Relaxed structures from a DFT study of Mo on Cu's site at the 1/2⟨110⟩ edge dislocation in Cu (Fm-3m)

They can include metastable forms and reference structures, such as a clean host or a free molecule. Learned potentials proposed many of the starting structures, and made any amorphous part.

The defect in the dipole's cell (Cu743Mo), relaxed in PBEsol with the first 500 atoms held:
744
Lattice="39.2928 0 0 0.0652 24.6673 2.1821 0 0 8.7284" pbc="T T T"
Cu 5.089 1.185 0.643
Cu 7.713 1.241 0.63
Cu 12.999 1.242 0.629
Cu 15.63 1.194 0.639
Cu 10.354 1.254 0.627
Cu 18.799 7.198 0.646
Cu 26.096 0.787 0.714
Cu 28.706 0.751 0.716
Cu 31.32 0.75 0.717
Cu 33.928 0.782 0.716
Cu 23.487 0.863 0.704
Cu 36.534 0.855 0.705
Cu 20.872 0.974 0.684
Cu 39.145 0.963 0.687
Cu 2.47 1.083 0.664
Cu 18.251 1.096 0.66
Cu 4.413 7.314 0.707
Cu 16.393 7.328 0.745
Cu 6.801 7.376 0.841
Cu 14.007 7.36 0.882
Cu 9.194 7.347 0.952
Cu 11.606 7.337 0.968
Cu 11.69 3.262 1.247
Cu 1.09 3.043 1.344
Cu 19.637 3.057 1.338
Cu 3.714 3.163 1.313
Cu 6.355 3.248 1.277
Cu 14.358 3.248 1.267
Cu 17.007 3.177 1.303
Cu 9.016 3.266 1.251
Cu 35.009 8.998 1.342
Cu 27.433 2.8 1.384
Cu 30.016 2.782 1.385
Cu 32.599 2.797 1.386
Cu 35.184 2.846 1.381
Cu 22.25 2.94 1.364
Cu 24.846 2.852 1.379
Cu 37.776 2.931 1.367
Cu 37.483 9.075 1.36
Cu 0.648 9.191 1.385
Cu 3.089 9.328 1.43
Cu 37.361 15.303 1.44
Cu 5.526 9.432 1.498
Cu 15.269 9.433 1.52
Cu 0.508 15.44 1.487
Cu 2.964 15.559 1.514
Cu 5.437 15.64 1.531
Cu 7.921 15.679 1.546
Cu 12.893 15.679 1.548
Cu 10.399 9.442 1.607
Cu 12.832 9.444 1.587
Cu 7.966 9.455 1.571
Cu 10.407 15.689 1.554
Cu 10.356 5.27 1.825
Cu 13.034 5.269 1.841
Cu 4.961 5.233 1.935
Cu 15.742 5.24 1.909
Cu 7.671 5.276 1.856
Cu 21.044 5.02 2.031
Cu 38.989 5.01 2.039
Cu 2.3 5.124 2.001
Cu 18.425 5.138 1.986
Cu 28.745 4.833 2.072
Cu 31.298 4.831 2.073
Cu 23.625 4.925 2.056
Cu 26.189 4.862 2.068
Cu 33.853 4.858 2.071
Cu 36.414 4.918 2.061
Cu 36.209 11.102 2.103
Cu 38.665 11.208 2.132
Cu 1.818 11.341 2.164
Cu 4.266 11.46 2.203
Cu 6.72 11.522 2.248
Cu 36.041 17.319 2.158
Cu 38.456 17.451 2.243
Cu 32.718 23.4 2.246
Cu 35.344 23.451 2.234
Cu 37.963 23.549 2.213
Cu 1.288 23.669 2.191
Cu 19.561 23.681 2.189
Cu 3.9 23.779 2.171
Cu 16.947 23.789 2.17
Cu 6.506 23.856 2.16
Cu 9.114 23.892 2.158
Cu 11.727 23.894 2.159
Cu 14.338 23.862 2.16
Cu 9.175 11.532 2.286
Cu 11.625 11.528 2.291
Cu 14.078 11.518 2.26
Cu 1.626 17.575 2.27
Cu 4.123 17.67 2.273
Cu 6.636 17.729 2.274
Cu 14.188 17.732 2.275
Cu 9.154 17.755 2.276
Cu 11.671 17.755 2.277
Cu 3.779 1.138 2.835
Cu 6.399 1.22 2.817
Cu 14.316 1.224 2.814
Cu 16.941 1.15 2.831
Cu 9.031 1.251 2.81
Cu 11.678 1.251 2.809
Cu 32.547 6.896 2.782
Cu 35.064 6.934 2.784
Cu 37.572 7.008 2.784
Cu 0.765 7.115 2.794
Cu 3.209 7.248 2.841
Cu 30.013 0.746 2.898
Cu 24.791 0.82 2.893
Cu 27.4 0.765 2.898
Cu 32.625 0.761 2.899
Cu 35.231 0.814 2.894
Cu 22.18 0.915 2.877
Cu 37.838 0.906 2.879
Cu 1.16 1.023 2.858
Cu 19.562 1.036 2.854
Cu 17.591 7.269 2.869
Cu 37.408 13.226 2.871
Cu 0.561 13.357 2.907
Cu 3.01 13.484 2.937
Cu 5.608 7.36 2.953
Cu 15.2 7.36 2.996
Cu 5.47 13.57 2.965
Cu 7.936 13.607 2.993
Cu 10.403 13.612 3.007
Cu 12.869 13.604 2.997
Cu 0.148 19.567 3.039
Cu 2.738 19.674 3.008
Cu 5.306 19.753 2.991
Cu 7.864 19.8 2.985
Cu 10.417 19.815 2.985
Cu 12.971 19.803 2.987
Cu 15.529 19.76 2.993
Cu 12.81 7.347 3.118
Cu 7.995 7.365 3.088
Cu 36.807 19.45 3.092
Cu 10.399 7.336 3.155
Cu 7.683 3.263 3.444
Cu 10.353 3.264 3.428
Cu 13.026 3.259 3.437
Cu 20.946 2.996 3.534
Cu 39.077 2.984 3.539
Cu 2.4 3.104 3.512
Cu 18.324 3.12 3.504
Cu 5.032 3.214 3.477
Cu 15.685 3.222 3.467
Cu 33.767 8.975 3.517
Cu 36.248 9.031 3.533
Cu 26.14 2.821 3.565
Cu 28.725 2.787 3.567
Cu 31.308 2.786 3.568
Cu 33.891 2.817 3.567
Cu 23.549 2.892 3.555
Cu 36.479 2.884 3.558
Cu 38.715 9.129 3.553
Cu 1.87 9.259 3.587
Cu 4.307 9.389 3.643
Cu 36.143 15.245 3.589
Cu 38.58 15.371 3.648
Cu 14.05 9.445 3.74
Cu 16.489 9.4 3.664
Cu 6.747 9.452 3.719
Cu 1.733 15.503 3.684
Cu 4.199 15.605 3.705
Cu 6.678 15.664 3.721
Cu 9.164 15.687 3.733
Cu 11.65 15.686 3.735
Cu 14.135 15.665 3.723
Cu 38.032 21.527 3.731
Cu 1.356 21.648 3.703
Cu 3.956 21.751 3.683
Cu 6.545 21.821 3.673
Cu 14.296 21.827 3.674
Cu 16.885 21.76 3.683
Cu 9.128 21.856 3.671
Cu 11.711 21.858 3.672
Cu 9.183 9.448 3.778
Cu 11.615 9.441 3.786
Cu 35.399 21.422 3.766
Cu 9.018 5.274 4.016
Cu 11.693 5.269 4.009
Cu 17.093 5.196 4.133
Cu 6.315 5.265 4.074
Cu 14.385 5.262 4.051
Cu 24.909 4.889 4.246
Cu 35.132 4.884 4.25
Cu 22.338 4.968 4.228
Cu 37.699 4.961 4.234
Cu 0.993 5.065 4.204
Cu 19.741 5.077 4.194
Cu 3.622 5.183 4.154
Cu 27.468 4.844 4.253
Cu 30.021 4.828 4.255
Cu 32.575 4.841 4.255
Cu 34.978 11.068 4.271
Cu 37.438 11.149 4.3
Cu 0.595 11.273 4.329
Cu 5.203 23.822 4.347
Cu 15.642 23.831 4.346
Cu 7.809 23.879 4.34
Cu 10.42 23.897 4.341
Cu 13.033 23.882 4.341
Cu 3.041 11.406 4.365
Cu 5.492 11.499 4.407
Cu 15.305 11.501 4.418
Cu 37.243 17.382 4.391
Cu 0.389 17.517 4.444
Cu 31.399 23.391 4.43
Cu 34.033 23.419 4.424
Cu 36.653 23.495 4.406
Cu 39.272 23.609 4.384
Cu 2.595 23.727 4.363
Cu 18.253 23.739 4.361
Cu 7.948 11.531 4.452
Cu 10.4 11.53 4.475
Cu 12.851 11.526 4.461
Cu 2.872 17.626 4.455
Cu 5.379 17.704 4.455
Cu 7.895 17.745 4.457
Cu 12.93 17.747 4.459
Cu 10.413 17.758 4.459
Cu 20.872 0.974 5.048
Cu 2.47 1.083 5.029
Cu 18.251 1.096 5.024
Cu 5.089 1.185 5.007
Cu 7.713 1.241 4.994
Cu 12.999 1.242 4.993
Cu 15.63 1.194 5.003
Cu 10.354 1.254 4.991
Cu 31.288 6.888 4.963
Cu 33.806 6.911 4.966
Cu 36.32 6.966 4.966
Cu 38.819 7.058 4.969
Cu 1.993 7.179 4.992
Cu 18.799 7.198 5.011
Cu 36.183 13.174 5.033
Cu 26.096 0.787 5.079
Cu 28.706 0.751 5.08
Cu 31.32 0.75 5.081
Cu 33.928 0.782 5.08
Cu 23.487 0.863 5.068
Cu 36.534 0.855 5.07
Cu 39.145 0.963 5.051
Cu 4.413 7.314 5.071
Cu 16.393 7.328 5.109
Cu 38.631 13.289 5.072
Cu 1.784 13.423 5.105
Cu 4.239 13.533 5.133
Cu 6.801 7.376 5.206
Cu 14.007 7.36 5.246
Cu 6.703 13.594 5.162
Cu 9.17 13.612 5.185
Cu 11.636 13.61 5.187
Cu 14.101 13.593 5.167
Cu 38.132 19.508 5.243
Cu 1.447 19.623 5.204
Cu 4.023 19.717 5.18
Cu 6.586 19.781 5.169
Cu 9.141 19.811 5.166
Cu 11.694 19.812 5.167
Cu 14.249 19.785 5.171
Cu 9.194 7.347 5.316
Cu 11.606 7.337 5.332
Cu 35.464 19.403 5.313
Cu 6.355 3.248 5.641
Cu 14.358 3.248 5.632
Cu 9.016 3.266 5.615
Cu 11.69 3.262 5.612
Cu 27.433 2.8 5.749
Cu 35.184 2.846 5.746
Cu 22.25 2.94 5.728
Cu 24.846 2.852 5.743
Cu 37.776 2.931 5.731
Cu 1.09 3.043 5.708
Cu 19.637 3.057 5.702
Cu 3.714 3.163 5.677
Cu 17.007 3.177 5.668
Cu 35.009 8.998 5.707
Cu 37.483 9.075 5.724
Cu 30.016 2.782 5.75
Cu 32.599 2.797 5.75
Cu 0.648 9.191 5.75
Cu 3.089 9.328 5.794
Cu 37.361 15.303 5.804
Cu 5.526 9.432 5.862
Cu 15.269 9.433 5.884
Cu 7.966 9.455 5.936
Cu 0.508 15.44 5.851
Cu 2.964 15.559 5.878
Cu 5.437 15.64 5.896
Cu 7.921 15.679 5.91
Cu 10.407 15.689 5.918
Cu 12.893 15.679 5.912
Cu 36.717 21.469 5.93
Cu 39.343 21.589 5.898
Cu 2.658 21.703 5.874
Cu 5.251 21.791 5.859
Cu 7.837 21.843 5.854
Cu 13.003 21.847 5.855
Cu 15.589 21.798 5.86
Cu 10.42 21.861 5.854
Cu 10.399 9.442 5.971
Cu 12.832 9.444 5.951
Cu 34.075 21.391 5.966
Cu 7.671 5.276 6.22
Cu 10.356 5.27 6.189
Cu 13.034 5.268 6.205
Cu 18.425 5.138 6.35
Cu 4.961 5.233 6.299
Cu 15.742 5.24 6.273
Cu 28.745 4.833 6.436
Cu 31.298 4.831 6.437
Cu 23.625 4.925 6.421
Cu 26.189 4.862 6.432
Cu 33.853 4.858 6.435
Cu 36.414 4.918 6.425
Cu 21.044 5.02 6.395
Cu 38.989 5.01 6.403
Cu 2.3 5.124 6.365
Cu 36.209 11.102 6.468
Cu 38.665 11.208 6.496
Cu 1.818 11.341 6.528
Cu 36.041 17.319 6.522
Cu 3.9 23.779 6.536
Cu 16.947 23.789 6.534
Cu 6.506 23.856 6.524
Cu 9.114 23.892 6.523
Cu 11.727 23.894 6.523
Cu 14.338 23.862 6.525
Cu 4.266 11.46 6.567
Cu 6.72 11.522 6.612
Cu 9.175 11.532 6.65
Cu 14.078 11.518 6.624
Cu 38.456 17.451 6.607
Cu 1.626 17.575 6.634
Cu 4.123 17.67 6.637
Cu 6.636 17.729 6.638
Cu 14.188 17.732 6.639
Cu 9.154 17.755 6.641
Cu 11.671 17.755 6.642
Cu 32.718 23.4 6.61
Cu 35.344 23.451 6.598
Cu 37.963 23.549 6.577
Cu 1.288 23.669 6.555
Cu 19.561 23.681 6.553
Cu 11.625 11.528 6.655
Cu 32.547 6.896 7.146
Cu 35.064 6.934 7.148
Cu 37.572 7.008 7.148
Cu 22.18 0.915 7.241
Cu 37.838 0.906 7.243
Cu 1.16 1.023 7.222
Cu 19.562 1.036 7.218
Cu 3.779 1.138 7.199
Cu 6.399 1.22 7.181
Cu 14.316 1.224 7.178
Cu 16.941 1.15 7.195
Cu 9.031 1.251 7.173
Cu 11.678 1.251 7.173
Cu 0.765 7.115 7.157
Cu 3.209 7.248 7.204
Cu 17.591 7.269 7.233
Cu 37.408 13.226 7.235
Cu 30.013 0.746 7.262
Cu 24.791 0.82 7.256
Cu 27.4 0.765 7.262
Cu 32.625 0.761 7.263
Cu 35.231 0.814 7.258
Cu 5.608 7.36 7.316
Cu 0.561 13.357 7.271
Cu 3.01 13.484 7.302
Cu 5.47 13.57 7.33
Cu 7.864 19.8 7.349
Cu 10.417 19.815 7.349
Cu 15.2 7.36 7.36
Cu 7.936 13.607 7.357
Cu 10.403 13.612 7.371
Cu 12.869 13.604 7.362
Cu 0.148 19.567 7.403
Cu 2.738 19.674 7.372
Cu 5.306 19.753 7.355
Cu 12.971 19.803 7.351
Cu 15.529 19.76 7.357
Cu 10.399 7.336 7.519
Cu 12.809 7.347 7.482
Cu 7.995 7.365 7.452
Cu 36.807 19.45 7.456
Cu 5.032 3.214 7.841
Cu 15.685 3.222 7.83
Cu 7.683 3.263 7.808
Cu 10.353 3.264 7.792
Cu 13.026 3.259 7.801
Cu 26.14 2.821 7.929
Cu 28.725 2.787 7.931
Cu 31.308 2.786 7.932
Cu 33.891 2.817 7.931
Cu 23.549 2.892 7.919
Cu 36.479 2.884 7.921
Cu 20.946 2.996 7.898
Cu 39.077 2.984 7.902
Cu 2.4 3.104 7.875
Cu 18.324 3.12 7.868
Cu 33.767 8.975 7.881
Cu 36.248 9.031 7.896
Cu 38.715 9.129 7.917
Cu 1.87 9.259 7.951
Cu 4.307 9.389 8.007
Cu 16.489 9.4 8.028
Cu 36.143 15.245 7.954
Cu 38.58 15.371 8.013
Cu 1.733 15.503 8.049
Cu 3.956 21.751 8.048
Cu 6.545 21.821 8.037
Cu 14.296 21.827 8.038
Cu 16.885 21.76 8.048
Cu 9.128 21.856 8.036
Cu 11.711 21.858 8.036
Cu 9.183 9.448 8.142
Cu 14.05 9.445 8.104
Cu 6.747 9.452 8.083
Cu 4.199 15.605 8.07
Cu 6.678 15.664 8.086
Cu 9.164 15.687 8.098
Cu 11.65 15.686 8.099
Cu 14.135 15.665 8.088
Cu 35.399 21.422 8.13
Cu 38.032 21.527 8.095
Cu 1.356 21.648 8.067
Cu 11.615 9.441 8.15
Cu 6.315 5.265 8.438
Cu 9.018 5.274 8.38
Cu 11.693 5.269 8.373
Cu 14.385 5.262 8.414
Cu 3.622 5.183 8.518
Cu 17.093 5.196 8.497
Cu 27.468 4.844 8.616
Cu 30.021 4.828 8.618
Cu 32.575 4.841 8.619
Cu 24.909 4.889 8.609
Cu 35.132 4.884 8.613
Cu 22.338 4.968 8.592
Cu 37.699 4.961 8.597
Cu 0.993 5.065 8.568
Cu 19.741 5.077 8.558
Cu 34.978 11.068 8.635
Cu 37.438 11.149 8.663
Cu 0.595 11.273 8.693
Cu 3.041 11.406 8.729
Cu 39.272 23.609 8.749
Cu 2.595 23.727 8.727
Cu 18.253 23.739 8.725
Cu 5.203 23.822 8.711
Cu 15.642 23.831 8.711
Cu 7.809 23.879 8.705
Cu 10.42 23.897 8.706
Cu 13.033 23.882 8.706
Cu 5.492 11.499 8.771
Cu 7.948 11.531 8.816
Cu 10.4 11.53 8.839
Cu 12.851 11.526 8.825
Cu 15.305 11.501 8.782
Cu 37.243 17.382 8.756
Cu 0.389 17.517 8.809
Cu 2.872 17.626 8.82
Cu 5.379 17.704 8.82
Cu 7.895 17.745 8.822
Cu 12.93 17.747 8.823
Cu 10.413 17.758 8.824
Cu 31.399 23.391 8.795
Cu 34.033 23.419 8.789
Cu 36.653 23.495 8.771
Cu 31.288 6.888 9.327
Cu 33.806 6.911 9.329
Cu 36.32 6.966 9.33
Cu 38.819 7.058 9.332
Cu 1.993 7.179 9.356
Cu 36.183 13.174 9.398
Cu 38.631 13.289 9.437
Cu 1.784 13.423 9.47
Cu 4.239 13.533 9.498
Cu 6.703 13.594 9.527
Cu 9.17 13.612 9.549
Cu 14.101 13.593 9.532
Cu 4.023 19.717 9.545
Cu 6.586 19.781 9.534
Cu 9.141 19.811 9.531
Cu 11.694 19.812 9.532
Cu 14.249 19.785 9.536
Cu 11.636 13.61 9.552
Cu 38.132 19.508 9.608
Cu 1.447 19.623 9.568
Cu 35.464 19.403 9.677
Cu 2.658 21.703 10.239
Cu 5.251 21.791 10.224
Cu 7.837 21.843 10.218
Cu 13.003 21.847 10.22
Cu 15.589 21.798 10.224
Cu 10.42 21.861 10.219
Cu 34.075 21.391 10.331
Cu 36.717 21.469 10.295
Cu 39.343 21.589 10.263
Cu 25.07 8.995 1.348
Cu 27.553 8.962 1.33
Cu 30.038 8.954 1.322
Cu 32.525 8.961 1.328
Cu 22.599 9.079 1.367
Cu 20.146 9.205 1.396
Cu 17.708 9.345 1.447
Mo 25.175 15.226 1.362
Cu 34.932 15.207 1.371
Cu 22.679 15.313 1.437
Cu 20.259 15.451 1.481
Cu 15.366 15.644 1.532
Cu 17.826 15.569 1.511
Cu 28.858 17.309 1.914
Cu 31.264 17.301 1.918
Cu 26.465 17.326 2.012
Cu 33.657 17.27 2.022
Cu 26.347 11.041 2.081
Cu 28.812 11.034 2.054
Cu 31.279 11.03 2.055
Cu 33.745 11.046 2.074
Cu 23.881 11.097 2.111
Cu 21.429 11.219 2.135
Cu 24.039 17.376 2.149
Cu 18.981 11.355 2.17
Cu 16.532 11.467 2.211
Cu 21.635 17.463 2.235
Cu 27.434 23.408 2.247
Cu 30.081 23.394 2.25
Cu 24.803 23.46 2.235
Cu 22.181 23.56 2.213
Cu 19.184 17.587 2.267
Cu 16.696 17.679 2.274
Cu 24.998 6.936 2.786
Cu 27.512 6.898 2.782
Cu 30.03 6.885 2.78
Cu 22.495 7.015 2.788
Cu 20.019 7.128 2.805
Cu 25.142 13.116 2.849
Cu 27.597 13.121 2.784
Cu 30.051 13.114 2.765
Cu 32.504 13.111 2.784
Cu 34.958 13.138 2.829
Cu 22.69 13.237 2.87
Cu 20.241 13.369 2.904
Cu 17.79 13.493 2.936
Cu 15.331 13.572 2.97
Cu 20.692 19.581 3.047
Cu 18.1 19.686 3.012
Cu 23.324 19.49 3.115
Cu 26.041 19.408 3.191
Cu 28.729 19.376 3.226
Cu 31.409 19.372 3.225
Cu 34.109 19.376 3.174
Cu 23.833 9.035 3.54
Cu 26.311 8.978 3.522
Cu 28.795 8.957 3.506
Cu 31.28 8.956 3.506
Cu 28.851 15.205 3.455
Cu 31.275 15.197 3.463
Cu 33.706 15.191 3.513
Cu 21.37 9.14 3.561
Cu 18.926 9.277 3.601
Cu 26.42 15.201 3.55
Cu 23.939 15.261 3.61
Cu 21.5 15.384 3.637
Cu 19.065 15.514 3.683
Cu 16.608 15.612 3.703
Cu 22.098 21.552 3.74
Cu 19.487 21.66 3.705
Cu 24.745 21.438 3.775
Cu 27.408 21.396 3.803
Cu 30.075 21.38 3.812
Cu 32.747 21.38 3.799
Cu 27.65 17.297 4.135
Cu 30.06 17.311 4.088
Cu 32.464 17.285 4.141
Cu 27.578 11.041 4.246
Cu 30.043 11.033 4.232
Cu 32.512 11.035 4.244
Cu 25.252 17.296 4.248
Cu 25.113 11.06 4.289
Cu 22.655 11.16 4.304
Cu 20.205 11.288 4.332
Cu 34.849 17.279 4.274
Cu 17.757 11.418 4.37
Cu 22.85 17.4 4.377
Cu 20.416 17.528 4.439
Cu 26.117 23.432 4.421
Cu 28.756 23.397 4.431
Cu 23.492 23.508 4.406
Cu 20.866 23.625 4.386
Cu 17.942 17.638 4.455
Cu 15.441 17.71 4.457
Cu 26.255 6.914 4.965
Cu 28.771 6.889 4.963
Cu 23.744 6.971 4.968
Cu 21.252 7.068 4.975
Cu 26.372 13.123 4.998
Cu 28.826 13.116 4.951
Cu 31.278 13.111 4.951
Cu 33.73 13.119 4.987
Cu 23.913 13.181 5.04
Cu 21.462 13.298 5.068
Cu 19.014 13.434 5.101
Cu 16.562 13.539 5.135
Cu 19.39 19.637 5.211
Cu 16.811 19.728 5.183
Cu 24.686 19.413 5.328
Cu 22.003 19.522 5.257
Cu 27.395 19.38 5.392
Cu 30.074 19.376 5.414
Cu 32.754 19.369 5.389
Cu 30.058 15.203 5.634
Cu 25.071 8.995 5.716
Cu 27.552 8.966 5.694
Cu 30.038 8.956 5.685
Cu 32.525 8.96 5.692
Cu 22.6 9.084 5.731
Cu 25.179 15.217 5.727
Cu 27.64 15.199 5.669
Cu 32.49 15.19 5.662
Cu 34.925 15.206 5.734
Cu 20.146 9.207 5.759
Cu 17.707 9.343 5.811
Cu 22.715 15.312 5.787
Cu 20.291 15.449 5.845
Cu 15.373 15.644 5.896
Cu 17.839 15.568 5.874
Cu 23.424 21.481 5.933
Cu 20.794 21.598 5.903
Cu 18.183 21.715 5.876
Cu 26.074 21.412 5.963
Cu 28.739 21.383 5.991
Cu 31.413 21.379 5.991
Cu 28.848 17.305 6.278
Cu 31.262 17.302 6.283
Cu 28.814 11.032 6.418
Cu 31.28 11.029 6.416
Cu 33.746 11.045 6.439
Cu 26.347 11.052 6.446
Cu 26.447 17.292 6.361
Cu 33.656 17.27 6.385
Cu 23.882 11.109 6.475
Cu 21.425 11.215 6.5
Cu 18.979 11.354 6.531
Cu 24.055 17.325 6.491
Cu 16.531 11.467 6.575
Cu 21.645 17.457 6.597
Cu 19.188 17.587 6.632
Cu 16.696 17.678 6.637
Cu 27.433 23.409 6.61
Cu 30.077 23.391 6.613
Cu 24.803 23.459 6.6
Cu 22.181 23.56 6.578
Cu 27.512 6.896 7.146
Cu 30.032 6.882 7.142
Cu 27.606 13.113 7.146
Cu 30.057 13.111 7.127
Cu 32.506 13.11 7.148
Cu 24.998 6.933 7.151
Cu 22.495 7.014 7.151
Cu 20.017 7.126 7.167
Cu 25.142 13.145 7.198
Cu 34.958 13.138 7.192
Cu 22.679 13.226 7.229
Cu 20.234 13.364 7.266
Cu 17.788 13.492 7.301
Cu 15.331 13.571 7.333
Cu 20.697 19.575 7.413
Cu 18.099 19.685 7.377
Cu 26.049 19.408 7.534
Cu 34.109 19.376 7.537
Cu 23.343 19.457 7.469
Cu 28.735 19.375 7.59
Cu 31.411 19.371 7.591
Cu 26.417 15.204 7.844
Cu 28.854 15.199 7.828
Cu 31.276 15.197 7.819
Cu 28.8 8.947 7.868
Cu 23.832 9.032 7.902
Cu 26.311 8.975 7.883
Cu 31.282 8.955 7.869
Cu 21.365 9.128 7.923
Cu 23.935 15.249 7.903
Cu 33.707 15.189 7.878
Cu 18.925 9.277 7.964
Cu 21.502 15.374 8.007
Cu 19.065 15.513 8.039
Cu 16.608 15.611 8.068
Cu 24.747 21.434 8.133
Cu 22.109 21.535 8.099
Cu 19.489 21.658 8.068
Cu 27.408 21.395 8.164
Cu 30.076 21.381 8.175
Cu 32.747 21.38 8.163
Cu 30.057 17.308 8.448
Cu 27.647 17.3 8.493
Cu 32.464 17.283 8.506
Cu 27.588 11.02 8.606
Cu 30.048 11.028 8.596
Cu 32.512 11.035 8.608
Cu 25.114 11.058 8.639
Cu 25.252 17.329 8.597
Cu 34.849 17.278 8.638
Cu 22.644 11.135 8.663
Cu 20.201 11.283 8.697
Cu 17.757 11.418 8.735
Cu 22.856 17.378 8.739
Cu 20.87 23.62 8.748
Cu 20.423 17.524 8.802
Cu 17.944 17.637 8.817
Cu 15.442 17.71 8.821
Cu 26.116 23.429 8.787
Cu 28.755 23.397 8.796
Cu 23.492 23.504 8.77
Cu 26.255 6.912 9.329
Cu 28.771 6.887 9.328
Cu 23.744 6.97 9.332
Cu 21.252 7.066 9.34
Cu 26.389 13.091 9.34
Cu 28.835 13.109 9.314
Cu 31.281 13.11 9.316
Cu 23.895 13.144 9.385
Cu 33.731 13.118 9.351
Cu 21.455 13.292 9.431
Cu 19.014 13.433 9.467
Cu 16.561 13.539 9.499
Cu 16.812 19.728 9.548
Cu 22.012 19.516 9.619
Cu 19.392 19.635 9.572
Cu 24.692 19.432 9.691
Cu 27.404 19.396 9.753
Cu 30.07 19.375 9.777
Cu 32.754 19.368 9.754
Cu 27.67 15.201 10.021
Cu 30.088 15.201 9.998
Cu 32.502 15.19 10.028
Cu 18.184 21.714 10.238
Cu 26.075 21.411 10.335
Cu 23.424 21.483 10.299
Cu 20.795 21.599 10.264
Cu 28.746 21.392 10.358
Cu 31.411 21.378 10.354
